Relaxed structures: amorphous Ge21Si21Se31Te27

A learned potential made each cell by melting and quenching, and DFT then relaxed it at 0 K.

A cell of the glass, with its volume free (21 Ge, 31 Se, 21 Si and 27 Te atoms), relaxed in r2SCAN+rVV10:
100
Lattice="14.5747 0 0 0 14.5747 0 0 0 14.5747" pbc="T T T"
Ge 10.154 5.376 0.075
Si 0.971 12.375 0.238
Te 3.829 4.203 0.499
Si 0.319 10.117 0.604
Ge 10.123 1.83 0.784
Te 12.228 3.626 0.801
Te 8.062 3.655 0.846
Se 9.84 13.165 0.938
Te 13.882 14.093 0.864
Si 7.927 11.948 1.039
Se 8.66 9.757 1.179
Se 14.015 6.669 1.342
Si 3.802 10.664 1.427
Te 12.588 10.317 1.6
Te 2.985 12.987 1.662
Te 2.084 8.917 2.01
Ge 4.281 2.047 2.076
Te 6.028 6.849 2.205
Te 10.122 6.732 2.441
Ge 12.425 7.92 2.675
Si 7.209 8.993 2.772
Se 2.043 2.624 3.043
Si 5.525 10.55 3.047
Te 6.728 12.782 3.091
Ge 7.839 2.392 3.187
Se 5.664 3.663 3.656
Te 11.526 0.737 3.876
Se 8.211 8.875 4.84
Te 8.972 4.201 5.034
Se 4.517 9.836 4.98
Si 2.537 1.965 5.121
Te 13.303 4.536 5.141
Te 1.529 11.805 5.13
Ge 12.619 8.056 5.245
Se 4.331 0.53 5.287
Ge 11.328 2.851 5.27
Te 11.597 10.536 5.548
Se 0.444 8.058 5.727
Te 0.389 0.81 5.781
Ge 5.28 2.68 5.819
Se 5.509 6.37 5.918
Si 6.21 8.567 5.862
Ge 11.105 14.285 6.41
Te 8.287 0.217 6.605
Se 3.203 3.611 6.593
Si 0.597 10.067 6.738
Ge 7.63 2.725 6.814
Ge 11.625 6.149 6.812
Ge 2.725 12.181 7.417
Se 11.604 2.038 7.55
Ge 14.068 2.904 7.456
Si 13.14 10.93 7.481
Te 5.249 12.349 7.758
Ge 1.129 14.06 7.98
Si 5.811 6.721 8.149
Se 6.497 8.937 8.095
Se 13.417 13.118 8.07
Se 2.057 10.148 8.497
Se 13.211 6.4 8.746
Ge 8.319 12.868 8.726
Se 8.211 3.48 8.977
Se 3.757 6.492 9.129
Te 9.434 7.405 9.138
Se 4.006 0.819 9.257
Si 7.587 5.671 9.335
Se 10.489 13.641 9.614
Se 0.348 0.97 9.718
Te 12.391 9.868 9.676
Ge 4.702 13.241 10.294
Ge 11.474 6.334 10.421
Si 2.382 1.36 10.744
Si 10.935 11.68 10.665
Se 7.152 14.06 10.65
Se 8.842 10.669 10.997
Te 5.136 9.826 11.113
Ge 4.722 7.217 11.201
Te 10.978 3.942 11.283
Se 2.569 3.538 11.456
Si 6.587 5.681 11.474
Se 6.245 3.457 11.808
Si 8.147 12.542 12.135
Se 13.728 1.789 12.408
Te 1.914 12.428 12.462
Se 14.536 5.45 12.607
Se 11.922 12.299 12.627
Te 11.448 7.842 12.69
Si 2.267 0.339 12.832
Te 9.685 1.291 12.775
Si 4.275 3.047 12.926
Si 12.922 3.8 12.935
Te 7.918 7.048 13.092
Se 0.316 9.148 13.098
Si 10.031 13.457 13.225
Se 4.524 0.793 13.333
Te 3.414 7.325 13.503
Si 13.68 7.267 13.706
Ge 4.559 9.882 13.716
Se 6.538 12.307 13.781
Ge 0.723 1.608 14.363
Ge 5.888 7.93 14.442

A cell of the glass, with its volume free (21 Ge, 31 Se, 21 Si and 27 Te atoms), relaxed in r2SCAN+rVV10:
100
Lattice="14.5852 0 0 0 14.5852 0 0 0 14.5852" pbc="T T T"
Ge 7.416 4.005 0.027
Te 8.783 1.62 0.118
Te 12.923 1.354 0.349
Si 0.734 4.626 0.343
Se 2.379 6.167 0.387
Te 2.093 2.418 0.491
Te 10.897 5.049 0.515
Si 3.826 4.417 0.865
Si 13.141 10.01 0.98
Se 5.286 1.028 1.156
Te 11.011 8.712 1.322
Se 2.096 13.562 1.641
Si 14.512 2.332 2.036
Te 13.038 12.271 2.151
Se 14.124 4.558 2.32
Te 0.279 8.842 2.348
Ge 7.173 3.866 2.483
Ge 10.345 12.713 2.54
Si 4.264 14.155 2.459
Ge 7.65 1.348 2.647
Ge 2.843 11.124 2.61
Se 5.161 12.121 2.717
Se 7.713 9.753 3.039
Si 9.938 10.306 3.036
Te 4.776 4.756 3.085
Te 8.522 5.726 3.702
Si 1.646 14.134 3.858
Te 10.402 1.837 4.105
Te 14.217 1.015 4.167
Ge 13.697 10.518 4.232
Se 3.578 0.57 4.443
Te 3.189 8.163 4.544
Te 7.613 13.346 4.736
Te 1.459 11.883 4.998
Te 11.875 5.47 5.227
Te 10.502 9.398 5.356
Ge 7.914 9.885 5.471
Se 6.654 2.714 5.578
Ge 8.583 4.209 5.843
Ge 9.638 14.552 5.769
Se 1.657 4.678 5.999
Se 6.719 7.924 6.211
Ge 10.855 3.252 6.444
Si 1.983 6.922 6.381
Te 11.839 13.23 6.413
Si 4.692 8.849 6.519
Se 14.54 7.995 6.611
Te 4.706 11.324 6.703
Ge 7.363 11.849 6.987
Si 13.192 6.223 7.202
Si 7.104 1.703 7.557
Se 13.578 2.448 7.737
Si 0.089 4.474 7.693
Se 9.176 0.87 7.97
Se 5.484 0.154 8.057
Se 2.153 1.008 8.163
Te 7.998 5.618 8.275
Te 3.542 7.43 8.304
Se 13.384 10.732 8.382
Ge 0.549 12.613 8.403
Si 11.539 12.094 8.704
Se 4.427 3.772 9.035
Te 11.709 7.173 9.019
Te 9.671 10.476 9.037
Ge 6.777 3.471 9.078
Ge 10.425 4.655 9.085
Si 4.074 1.53 9.316
Si 0.592 2.165 9.372
Te 2.506 11.253 9.608
Se 1.079 4.364 9.778
Ge 13.785 8.769 10.124
Se 6.414 10.014 10.489
Se 11.726 13.484 10.523
Ge 14.13 13.551 10.558
Ge 5.111 13.076 10.675
Se 0.046 1.195 11.347
Te 7.593 2.686 11.345
Ge 8.437 11.159 11.296
Si 9.708 4.07 11.384
Te 7.752 13.707 11.395
Te 4.13 0.835 11.696
Se 11.435 2.606 11.825
Se 12.239 9.574 11.908
Si 2.02 11.133 12.047
Se 8.214 7.136 12.425
Si 5.479 9.882 12.542
Se 4.507 7.907 12.839
Se 0.237 12.444 12.851
Se 14.128 4.791 13.025
Se 1.305 9.15 12.98
Se 4.08 11.775 12.993
Si 9.068 5.245 13.312
Si 13.872 10.228 13.296
Ge 9.39 10.026 13.437
Se 5.204 4.211 13.641
Si 12.322 3.509 13.706
Ge 7.546 13.744 14.182
Ge 6.545 7.488 14.288
Se 6.929 10.129 14.311
Te 10.087 12.57 14.373

A cell of the glass, with its volume free (21 Ge, 31 Se, 21 Si and 27 Te atoms), relaxed in r2SCAN+rVV10:
100
Lattice="14.6248 0 0 0 14.6248 0 0 0 14.6248" pbc="T T T"
Te 7.814 9.995 0.144
Se 0.135 10.733 0.139
Ge 2.803 4.248 0.275
Ge 10.751 5.055 0.382
Se 4.013 2.182 0.474
Te 10.046 2.353 0.492
Se 0.098 6.584 0.854
Se 11.422 8.128 0.891
Ge 3.771 6.368 0.998
Te 4.236 10.439 0.966
Ge 8.667 6.022 1.546
Ge 1.875 9.804 1.534
Se 14.555 14.543 1.794
Ge 14.242 12.203 1.937
Si 1.872 7.483 2.007
Se 6.955 4.415 2.182
Si 12.85 6.813 2.206
Ge 8.889 13.842 2.273
Se 6.643 0.365 2.444
Si 3.015 1.98 2.534
Te 1.401 3.909 2.477
Te 11.686 11.834 2.471
Ge 3.24 12.673 2.633
Se 11.96 4.899 2.841
Si 11.514 9.299 2.837
Ge 5.28 5.931 2.859
Ge 1.779 0.101 3.414
Si 8.508 7.311 3.551
Se 6.304 7.995 3.566
Te 1.218 11.19 3.778
Se 13.291 8.328 3.889
Se 8.155 12.173 3.974
Te 10.482 0.861 4.073
Se 9.604 9.271 4.077
Se 4.618 2.13 4.213
Si 6.575 13.71 4.289
Te 2.211 7.47 4.563
Si 3.792 5.494 4.724
Te 4.594 12.196 4.923
Ge 12.248 13.537 4.915
Te 0.927 1.726 5.524
Ge 3.002 3.31 5.533
Te 7.388 4.011 5.658
Ge 8.799 6.255 5.682
Si 9.49 0.384 6.372
Ge 2.364 13.066 6.424
Te 6.952 0.301 6.486
Se 10.983 5.72 6.497
Si 5.283 5.188 6.579
Se 7.729 8.069 6.941
Se 13.415 10.319 6.886
Te 10.664 12.879 6.957
Se 10.019 2.171 7.66
Se 4.02 3.689 7.734
Se 2.435 10.971 7.847
Se 14.149 6.879 7.882
Si 6.437 6.603 8.051
Ge 7.699 2.887 8.159
Se 5.833 11.125 8.226
Te 3.721 0.105 8.346
Si 0.282 11.217 8.401
Se 14.316 13.439 8.488
Te 14.39 3.265 8.621
Si 10.527 6.421 8.628
Si 13.023 8.792 8.555
Se 10.736 8.708 8.675
Te 4.507 7.615 9.24
Te 8.244 5.357 9.458
Ge 5.371 13.039 9.538
Si 13.918 5.512 9.716
Ge 1.473 14.369 9.774
Si 5.68 9.697 10.009
Se 7.569 13.874 10.015
Se 11.743 5.639 10.436
Te 14.266 9.913 10.46
Si 0.555 1.835 10.558
Se 7.752 9.134 10.759
Te 11.162 1.892 10.919
Ge 11.117 13.087 11.325
Se 2.406 2.566 11.614
Te 0.858 6.302 11.554
Si 4.346 12.499 11.644
Se 4.251 10.229 11.69
Se 7.608 2.347 11.844
Te 1.934 13.072 11.984
Si 7.617 12.954 12.119
Ge 13.382 1.372 12.152
Te 5.138 4.949 12.242
Te 10.884 10.545 12.317
Si 8.398 10.675 12.362
Te 9.071 6.375 12.726
Si 9.516 1.608 12.793
Ge 1.222 4.122 12.986
Te 13.119 13.581 13.041
Se 5.679 13.432 13.261
Se 9.397 13.896 13.264
Ge 7.395 4.123 13.571
Te 5.141 7.371 13.598
Te 13.702 3.112 14.043
Si 7.704 7.483 14.475

A cell of the glass, with its volume free (21 Ge, 31 Se, 21 Si and 27 Te atoms), relaxed in r2SCAN+rVV10:
100
Lattice="14.6601 0 0 0 14.6601 0 0 0 14.6601" pbc="T T T"
Si 7.419 7.252 0.006
Se 5.929 3.203 0.134
Se 5.169 7.706 0.113
Se 5.843 14.042 0.179
Se 3.129 10.962 0.38
Si 10.415 1.6 0.898
Ge 13.656 3.046 1.219
Te 13.302 5.608 1.244
Se 8.383 5.853 1.527
Se 2.099 6.799 1.582
Se 2.784 3.386 1.692
Se 8.434 0.926 1.79
Ge 5.135 10.656 1.81
Si 4.307 7.103 2.149
Si 0.983 2.29 2.389
Se 0.527 10.331 2.429
Te 8.386 11.988 2.374
Se 1.222 14.648 2.386
Se 11.138 8.985 2.654
Ge 8.63 9.293 2.655
Te 11.75 2.312 2.867
Si 1.738 8.489 3.046
Se 5.369 5.47 3.187
Se 3.981 8.979 3.547
Te 4.465 12.712 3.577
Te 11.639 12.787 3.914
Ge 3.276 4.274 4.017
Si 6.831 12.327 4.321
Te 4.772 2.014 4.36
Si 11.857 10.251 4.35
Si 14.167 9.959 4.455
Si 0.81 0.236 4.621
Te 0.31 2.687 4.824
Te 0.484 7.728 5.093
Se 7.929 14.117 5.158
Se 7.014 10.27 5.349
Ge 13.715 13.486 5.403
Te 9.283 2.437 5.715
Se 11.67 5.395 5.683
Te 7.942 6.398 6.061
Se 0.183 11.43 6.112
Ge 2.896 11.795 6.092
Se 11.02 9.568 6.357
Ge 10.669 14.12 6.527
Te 2.415 14.386 6.478
Ge 5.506 2.733 6.682
Si 9.736 4.693 6.683
Ge 5.634 5.223 6.842
Ge 7.396 0.995 7.027
Se 12.986 14.514 7.39
Si 6.534 10.611 7.52
Ge 10.809 11.682 7.566
Si 12.332 5.421 7.885
Te 5.293 12.738 8.034
Se 5.517 8.686 8.146
Se 3.718 2.507 8.402
Se 13.981 3.935 8.401
Te 2.635 6.361 8.407
Te 13.346 7.601 8.606
Ge 7.631 7.436 8.7
Se 10.315 4.831 8.885
Te 1.908 9.963 8.924
Te 8.708 10.569 8.897
Te 9.166 0.268 9.005
Te 6.363 5.013 9.477
Si 3.849 4.462 9.597
Ge 0.313 5.799 9.58
Te 12.467 11.796 9.669
Te 1.805 13.509 10.183
Ge 8.304 12.782 10.301
Ge 3.437 8.286 10.353
Si 5.907 12.743 10.539
Ge 0.031 9.706 10.944
Se 5.312 0.145 11.231
Te 10.238 8.389 11.223
Te 14.204 1.742 11.486
Si 11.117 10.736 11.539
Se 5.329 10.928 11.782
Te 3.048 4.273 11.947
Ge 0.648 5.536 12.043
Ge 1.348 11.62 11.958
Se 9.572 12.339 12.249
Si 1.098 14.645 12.318
Te 11.387 3.974 12.475
Te 1.565 7.992 12.525
Se 8.382 1.447 12.672
Se 7.63 6.003 12.756
Si 3.533 11.84 13.003
Si 4.267 14.089 13.17
Ge 12.954 6.201 13.365
Se 0.08 13.039 13.541
Se 2.702 0.984 13.66
Ge 12.938 2.108 13.67
Te 12.443 10.423 13.654
Ge 11.028 8.134 13.764
Si 9.557 3.006 13.919
Se 11.657 0.176 14.235
Si 7.829 4.455 14.452
Te 8.627 9.429 14.55
Si 7.111 1.25 14.58

A cell of the glass, with its volume free (21 Ge, 31 Se, 21 Si and 27 Te atoms), relaxed in r2SCAN+rVV10:
100
Lattice="14.3857 0 0 0 14.3857 0 0 0 14.3857" pbc="T T T"
Te 0.164 3.664 0.13
Se 2.088 0.537 0.355
Te 4.63 3.831 0.433
Te 0.024 11.211 0.404
Ge 7.07 1.011 0.512
Se 7.964 5.866 0.546
Ge 1.846 7.522 0.904
Si 10.812 9.242 1.102
Se 12.914 0.184 1.394
Se 6.166 13.28 1.358
Si 0.378 1.521 1.549
Si 11.271 1.766 1.766
Ge 8.755 12.593 2.122
Se 0.138 6.548 2.318
Se 7.676 2.213 2.467
Te 11.365 11.252 2.481
Ge 9.488 0.588 2.843
Te 9.967 7.522 2.848
Se 3.298 7.985 2.764
Se 12.038 3.63 2.886
Te 6.116 10.094 3.142
Si 5.218 13.847 3.399
Se 4.546 1.627 3.529
Se 6.592 5.432 3.466
Ge 13.725 10.197 3.466
Se 3.078 4.44 3.724
Si 1.931 6.429 3.742
Se 3.134 12.869 3.709
Se 0.698 1.733 3.801
Si 8.156 8.843 4.016
Si 2.619 0.65 4.332
Te 13.553 12.513 4.879
Si 4.899 5.11 4.988
Si 7.083 7.03 5.021
Ge 10.995 3.308 5.072
Se 6.7 13.612 5.143
Te 12.582 8.391 5.218
Te 10.335 0.745 5.276
Ge 6.746 11.224 5.416
Ge 8.52 3.671 5.525
Se 8.989 10.374 5.514
Te 2.167 9.978 5.926
Se 1.461 6.265 5.957
Se 5.004 7.184 6.029
Se 8.621 6.138 6.448
Si 0.373 8.24 6.361
Te 5.414 3.358 6.684
Te 2.346 1.123 6.842
Si 0.441 11.577 6.779
Te 12.707 4.185 6.965
Te 5.672 10.704 7.767
Ge 4.461 13.448 7.831
Si 0.974 13.559 7.84
Se 8.917 3.105 8.009
Te 12.98 0.066 8.067
Ge 7.032 5.018 8.184
Se 11.511 10.647 8.249
Te 8.989 13.149 8.234
Se 14.353 8.163 8.618
Si 13.735 10.404 8.603
Si 10.919 4.063 8.72
Ge 8.139 10.529 9.022
Se 5.756 0.568 9.419
Te 10.457 6.566 9.527
Ge 11.346 12.681 9.643
Ge 13.835 2.168 9.713
Te 3.672 5.732 9.695
Te 2.476 13.071 9.791
Se 7.015 7.937 10.037
Si 7.461 13.702 10.194
Se 11.526 2.804 10.453
Ge 4.725 7.821 10.932
Ge 14.086 10.946 10.991
Si 8.415 6.474 11.094
Ge 3.884 10.329 11.082
Se 14.326 4.879 11.234
Se 8.793 0.815 11.317
Te 7.011 11.523 11.344
Ge 12.593 7.207 11.399
Se 2.65 2.552 11.479
Te 7.316 4.198 11.46
Si 2.136 4.838 11.506
Te 1.392 8.897 11.567
Te 13.661 0.437 12.013
Te 11.834 9.917 12
Ge 0.985 12.66 12.409
Te 5.316 1.716 13.097
Si 1.115 1.826 13.063
Se 4.931 7.135 13.323
Ge 9.211 7.13 13.303
Si 6.328 5.281 13.518
Se 11.449 6.332 13.49
Si 9.021 0.499 13.575
Ge 2.82 5.649 13.753
Te 4.069 10.675 13.794
Te 10.414 2.59 13.934
Se 9.01 9.409 14.004
Si 1.789 9.64 13.985
Ge 12.901 8.678 14.218
Se 9.712 12.853 14.166

A cell of the glass, with its volume free (21 Ge, 31 Se, 21 Si and 27 Te atoms), relaxed in r2SCAN+rVV10:
100
Lattice="14.4936 0 0 0 14.4936 0 0 0 14.4936" pbc="T T T"
Se 10.46 1.61 0.056
Ge 2.043 9.29 0.066
Si 12.521 2.541 0.32
Te 2.596 3.563 0.412
Ge 6.548 1.575 0.674
Si 14.301 13.473 0.679
Ge 8.658 3.352 1.024
Ge 1.976 12.221 0.973
Se 12.521 4.717 1.063
Se 5.703 11.525 1.108
Te 6.216 5.513 1.319
Te 11.508 10.327 1.329
Ge 5.777 9.001 1.493
Ge 4.271 2.016 1.724
Te 14.2 1.319 1.764
Ge 8.079 12.009 1.825
Ge 12.838 12.349 2.201
Te 3.229 8.955 2.58
Te 3.086 14.275 2.57
Te 7.293 0.025 2.761
Ge 2.311 6.417 2.787
Te 9.854 6.801 2.933
Ge 4.588 5.244 3.396
Ge 5.237 12.751 3.369
Te 10.554 2.79 3.589
Ge 11.302 9.062 3.671
Te 11.063 13.703 3.653
Se 4.256 2.905 3.942
Te 13.826 7.991 3.933
Te 7.151 9.577 3.985
Te 0.044 11.555 3.996
Te 0.323 3.873 4.615
Si 7.976 7.34 4.63
Ge 12.577 1.314 4.698
Ge 10.997 5.083 4.663
Te 6.611 5.271 5.065
Si 13.259 5.834 5.103
Ge 9.847 10.7 5.195
Ge 2.543 6.904 5.322
Ge 12.226 11.795 5.32
Te 4.371 8.57 6.211
Te 6.467 0.222 6.447
Se 3.208 12.283 6.66
Se 9.805 5.11 6.756
Si 8.92 7.236 6.764
Te 10.702 1.477 6.932
Ge 8.364 12.698 6.854
Si 1.2 3.59 7.003
Se 13.283 12.974 7.079
Te 2.086 1.215 7.173
Te 3.007 5.314 7.26
Se 13.305 6.367 7.32
Te 10.494 9.149 7.369
Si 3.054 10.167 7.601
Si 5.157 13.018 7.705
Se 0.832 9.622 7.875
Se 6.606 11.276 7.882
Si 11.62 13.961 8.248
Si 13.863 4.396 8.32
Se 7.274 7.288 8.279
Ge 12.129 2.738 8.756
Se 5.335 3.082 8.927
Se 9.819 12.877 9.017
Si 3.701 1.468 9.153
Ge 8.633 9.004 9.509
Te 13.223 0.656 9.815
Se 3.687 10.162 9.813
Se 4.517 13.907 9.751
Si 1.427 10.543 9.885
Se 0.947 12.778 9.931
Te 10.413 7.15 10.478
Te 10.412 3.5 10.622
Te 14.408 5.34 10.602
Te 3.588 6.332 10.589
Si 4.276 3.894 10.801
Se 2.611 2.302 10.983
Se 8.116 1.099 11.514
Se 7.105 11.848 11.469
Se 0.39 9.926 11.824
Se 10.953 10.758 11.77
Ge 10.553 0.954 11.918
Si 12.5 4.3 11.896
Si 0.723 12.227 12.132
Si 10.526 8.598 12.448
Se 5.787 3.792 12.521
Si 8.875 11.086 12.67
Si 7.397 13.805 12.651
Se 13.615 2.523 12.811
Si 3.422 6.82 13.071
Se 13.381 13.25 13.093
Se 2.648 12.771 13.156
Se 4.225 8.935 13.315
Te 8.999 5.135 13.465
Se 8.482 9.005 13.508
Se 5.502 14.465 13.649
Si 11.495 5.517 13.662
Se 12.127 7.712 13.845
Si 4.515 4.96 14.027
Se 1.345 6.891 13.976
Se 9.113 12.948 14.067
